Relaxed structures: R-3m PtTe(0001) on Fm-3m RbH(110)

11 cells of PtTe(0001) on 6 of RbH(110), with [41-50] along [1-1-1]; the film is strained by +3.7% and −2.7% in the plane and −0.1% along its normal. The learned potential PET-MAD placed the film on the substrate, for up to three pairs of terminations. DFT then relaxed up to 6 Å on each side of the interface, with the rest of the substrate held and the rest of the film rigid, and the same atoms of each slab alone.

The interface (54 H, 44 Pt, 54 Rb and 44 Te atoms), relaxed in r2SCAN+rVV10:
196
Lattice="8.4297 5.9607 0 -8.4297 11.9213 0 0 0 44.8" pbc="T T F"
Rb -0.002 5.96 7.133
Rb 4.213 5.96 7.133
Rb 8.428 5.96 7.133
Rb -4.216 11.92 7.133
Rb -0.002 11.921 7.133
Rb 4.213 11.921 7.133
H 0.003 2.979 7.307
H -4.212 8.94 7.307
H 0.003 8.94 7.307
H 4.218 8.94 7.307
H -4.212 14.9 7.307
H 0.003 14.9 7.307
H -2.115 5.958 9.111
H 2.1 5.958 9.111
H 6.315 5.958 9.111
H -6.33 11.918 9.111
H -2.115 11.918 9.111
H 2.1 11.918 9.111
Rb -2.099 2.987 9.227
Rb 2.116 2.987 9.227
Rb -6.313 8.947 9.227
Rb -2.099 8.947 9.227
Rb 2.116 8.947 9.227
Rb -2.099 14.908 9.227
Rb -0.016 5.96 11.307
Rb 4.199 5.96 11.307
Rb 8.414 5.96 11.307
Rb -4.231 11.92 11.307
Rb -0.016 11.921 11.307
Rb 4.199 11.92 11.307
H -0.001 2.976 11.381
H -4.215 8.937 11.381
H 0 8.937 11.381
H 4.214 8.937 11.381
H -4.215 14.897 11.381
H 0 14.897 11.381
Rb -2.107 2.98 13.423
Rb 2.107 2.98 13.423
H -2.107 5.961 13.423
H 2.107 5.961 13.423
H 6.322 5.961 13.423
Rb -6.322 8.941 13.423
Rb -2.107 8.941 13.423
Rb 2.107 8.941 13.423
H -6.322 11.921 13.423
H -2.107 11.921 13.423
H 2.107 11.921 13.423
Rb -2.107 14.902 13.423
Rb 0 0 15.53
H 0 2.98 15.53
H 4.215 2.98 15.53
Rb -4.215 5.961 15.53
Rb 0 5.961 15.53
Rb 4.215 5.961 15.53
H -4.215 8.941 15.53
H 0 8.941 15.53
H 4.215 8.941 15.53
Rb -4.215 11.921 15.53
Rb 0 11.921 15.53
H 0 14.902 15.53
Rb -2.107 2.98 17.637
Rb 2.107 2.98 17.637
H -2.107 5.961 17.637
H 2.107 5.961 17.637
H 6.322 5.961 17.637
Rb -6.322 8.941 17.637
Rb -2.107 8.941 17.637
Rb 2.107 8.941 17.637
H -6.322 11.921 17.637
H -2.107 11.921 17.637
H 2.107 11.921 17.637
Rb -2.107 14.902 17.637
H 0.01 2.964 19.71
Rb 0.012 5.942 19.747
Rb 4.218 5.96 19.735
H 0.01 8.929 19.691
H 4.194 8.946 19.695
H -4.223 8.952 19.706
Rb -4.19 11.935 19.715
Rb -0.003 11.918 19.735
Rb 4.196 11.932 19.741
H -4.181 14.906 19.734
H -0.022 14.904 19.739
Rb -0.009 17.869 19.708
Rb 2.168 3.006 21.838
H -2.124 5.949 21.845
Rb -2.064 8.884 21.79
Rb 2.085 8.936 21.84
Rb 6.264 8.982 21.783
H -6.295 11.916 21.803
Rb 2.076 14.871 21.83
H 2.109 5.967 21.889
H 6.265 5.984 21.886
H -2.028 11.896 21.891
H 2.086 11.908 21.886
Rb -2.085 14.903 21.985
H -0.037 3.055 23.615
H -4.181 8.842 23.638
Rb 0.021 0.231 23.687
Rb -4.168 11.672 23.729
H -0.022 8.863 23.765
H 4.188 8.999 23.764
Rb -0.053 5.899 23.91
Rb -4.216 5.984 23.897
Rb 4.135 6.116 23.929
H -4.229 14.784 23.871
H 0.098 15.002 23.907
Rb 0.07 11.793 23.956
Te 0.834 3.302 27.021
Te 1.61 7.124 27.032
Te 5.441 8.187 27.005
Te -5.321 8.733 27.006
Te -1.489 9.824 27.007
Te 2.344 10.899 27.029
Te -0.733 13.621 27.049
Te 4.65 4.365 27.072
Te -2.237 6.033 27.051
Te -4.566 12.54 27.127
Te 0.045 17.375 27.128
Pt 0.004 5.459 28.245
Pt -3.087 8.182 28.249
Pt 4.586 10.326 28.241
Pt -0.772 1.676 28.278
Pt 3.037 2.757 28.321
Pt 3.837 6.548 28.256
Pt 0.742 9.255 28.254
Pt -6.14 10.849 28.308
Pt -2.307 11.956 28.287
Pt 1.515 13.052 28.253
Pt -1.56 15.729 28.319
Pt -1.595 3.826 29.727
Pt 2.234 4.918 29.743
Pt 6.069 5.981 29.748
Pt -0.831 7.603 29.726
Pt 3.001 8.695 29.729
Pt -0.061 11.394 29.733
Pt 3.769 12.477 29.716
Pt 1.466 1.086 29.774
Pt -3.891 10.303 29.754
Pt -3.138 14.088 29.79
Pt 0.699 15.172 29.771
Te 0.638 3.252 30.964
Te 4.464 4.33 30.986
Te -2.431 5.957 30.968
Te 1.401 7.055 30.976
Te 5.239 8.133 30.96
Te -5.486 8.642 30.975
Te -1.651 9.733 30.972
Te 2.175 10.828 30.966
Te -4.734 12.43 31.021
Te -0.895 13.517 30.999
Te -0.138 17.317 31.01
Te -0.883 1.634 33.745
Te 2.949 2.718 33.745
Te -0.116 5.428 33.745
Te 3.715 6.511 33.745
Te -3.182 8.137 33.745
Te 0.65 9.221 33.745
Te 4.481 10.304 33.745
Te -6.247 10.846 33.745
Te -2.416 11.93 33.745
Te 1.416 13.014 33.745
Te -1.649 15.723 33.745
Pt 1.349 1.07 34.983
Pt -1.717 3.779 34.983
Pt 2.115 4.863 34.983
Pt 5.947 5.947 34.983
Pt -0.95 7.572 34.983
Pt 2.881 8.656 34.983
Pt -4.016 10.282 34.983
Pt -0.184 11.366 34.983
Pt 3.648 12.449 34.983
Pt -3.249 14.075 34.983
Pt 0.582 15.159 34.983
Pt 0.531 3.222 36.462
Pt 4.362 4.306 36.462
Pt -2.535 5.931 36.462
Pt 1.297 7.015 36.462
Pt 5.129 8.099 36.462
Pt -5.6 8.641 36.462
Pt -1.768 9.724 36.462
Pt 2.063 10.808 36.462
Pt -4.834 12.434 36.462
Pt -1.002 13.518 36.462
Pt -0.236 17.311 36.462
Te -1.071 1.573 37.678
Te 2.761 2.656 37.678
Te -0.304 5.366 37.678
Te 3.527 6.449 37.678
Te -3.37 8.075 37.678
Te 0.462 9.159 37.678
Te 4.294 10.243 37.678
Te -6.435 10.784 37.678
Te -2.603 11.868 37.678
Te 1.228 12.952 37.678
Te -1.837 15.661 37.678

The strained slab of R-3m PtTe(0001) alone (44 Pt and 44 Te atoms), relaxed in r2SCAN+rVV10:
88
Lattice="8.4297 5.9607 0 -8.4297 11.9213 0 0 0 24" pbc="T T F"
Te 0.81 3.303 6.685
Te 4.642 4.387 6.685
Te -2.255 6.013 6.685
Te 1.576 7.097 6.685
Te 5.408 8.18 6.685
Te -5.321 8.722 6.685
Te -1.489 9.806 6.685
Te 2.343 10.89 6.685
Te -4.554 12.515 6.685
Te -0.723 13.599 6.685
Te 0.044 17.392 6.685
Pt -0.788 1.655 7.911
Pt 3.044 2.739 7.911
Pt -0.021 5.448 7.911
Pt 3.81 6.532 7.911
Pt -3.087 8.158 7.911
Pt 0.745 9.241 7.911
Pt 4.577 10.325 7.911
Pt -6.152 10.867 7.911
Pt -2.32 11.951 7.911
Pt 1.511 13.034 7.911
Pt -1.554 15.744 7.911
Pt 1.458 1.089 9.381
Pt -1.607 3.799 9.381
Pt 2.225 4.882 9.381
Pt 6.056 5.966 9.381
Pt -0.841 7.592 9.381
Pt 2.991 8.676 9.381
Pt -3.906 10.301 9.381
Pt -0.074 11.385 9.381
Pt 3.757 12.469 9.381
Pt -3.14 14.094 9.381
Pt 0.692 15.178 9.381
Te 0.627 3.229 10.618
Te 4.459 4.312 10.618
Te -2.438 5.938 10.618
Te 1.393 7.022 10.618
Te 5.225 8.106 10.618
Te -5.504 8.648 10.618
Te -1.672 9.731 10.618
Te 2.159 10.815 10.618
Te -4.737 12.441 10.618
Te -0.906 13.524 10.618
Te -0.14 17.318 10.618
Te -0.887 1.616 13.362
Te 2.945 2.7 13.362
Te -0.121 5.409 13.362
Te 3.711 6.493 13.362
Te -3.186 8.119 13.362
Te 0.646 9.202 13.362
Te 4.478 10.286 13.362
Te -6.251 10.828 13.362
Te -2.42 11.912 13.362
Te 1.412 12.996 13.362
Te -1.653 15.705 13.362
Pt 1.345 1.052 14.601
Pt -1.721 3.761 14.601
Pt 2.111 4.845 14.601
Pt 5.943 5.928 14.601
Pt -0.954 7.554 14.601
Pt 2.877 8.638 14.601
Pt -4.02 10.263 14.601
Pt -0.188 11.347 14.601
Pt 3.644 12.431 14.601
Pt -3.253 14.057 14.601
Pt 0.578 15.14 14.601
Pt 0.527 3.204 16.079
Pt 4.358 4.287 16.079
Pt -2.539 5.913 16.079
Pt 1.293 6.997 16.079
Pt 5.125 8.081 16.079
Pt -5.604 8.622 16.079
Pt -1.772 9.706 16.079
Pt 2.059 10.79 16.079
Pt -4.838 12.416 16.079
Pt -1.006 13.499 16.079
Pt -0.24 17.293 16.079
Te -1.075 1.554 17.296
Te 2.757 2.638 17.296
Te -0.308 5.347 17.296
Te 3.523 6.431 17.296
Te -3.374 8.057 17.296
Te 0.458 9.141 17.296
Te 4.29 10.224 17.296
Te -6.439 10.766 17.296
Te -2.607 11.85 17.296
Te 1.224 12.934 17.296
Te -1.841 15.643 17.296
